Relaxed surfaces of HfTi2N2 (Immm)

Miller indices refer to the conventional cell with roughly a = 3.1 Å, b = 4.1 Å, c = 9.6 Å. A slab's termination, or an adsorbate's site, needn't be the most stable one. Unless it was free, the lattice is the bulk crystal's, which may come from another functional.

A (103) slab with Cl added as an adsorbate (ClHf8N16Ti16), relaxed in r2SCAN with the first 20 atoms held:
41
Lattice="2.0535 6.7045 0 -8.2138 0 0 0 0 21.9979" pbc="T T F"
N -4.107 0.035 6.331
N 0 0.035 6.331
N -6.16 2.291 6.33
N -2.053 2.291 6.33
Ti -4.107 2.08 6.382
Ti 0 2.08 6.382
Hf -6.16 4.527 6.478
Hf -2.053 4.527 6.478
Ti -6.16 0.227 6.592
Ti -2.053 0.227 6.592
Ti -4.107 0.002 8.501
Ti 0 0.002 8.501
Hf -6.16 2.349 8.649
Hf -2.053 2.349 8.649
N -6.16 4.581 8.598
N -2.053 4.581 8.598
N -6.16 0.125 8.659
N -2.053 0.125 8.659
Ti -4.107 4.719 8.774
Ti 0 4.719 8.774
Ti -6.16 4.535 10.721
Ti -2.053 4.503 10.724
Hf -6.098 0.19 10.849
Hf -2.118 0.172 10.84
N -2.054 2.394 10.831
N -6.158 2.421 10.852
N -4.104 4.666 10.92
N -0.002 4.652 10.913
Ti -4.114 2.548 11.003
Ti 0.009 2.533 10.989
Ti -6.164 2.319 12.912
Ti -2.049 2.267 12.863
Hf -3.985 4.731 13.046
Hf -0.116 4.711 13.037
N -2.038 0.24 13.138
N -6.171 0.278 13.147
Ti 0.004 0.418 13.085
N -0.012 2.481 13.145
Ti -4.108 0.492 13.212
N -4.092 2.522 13.172
Cl -2.055 5.256 14.914
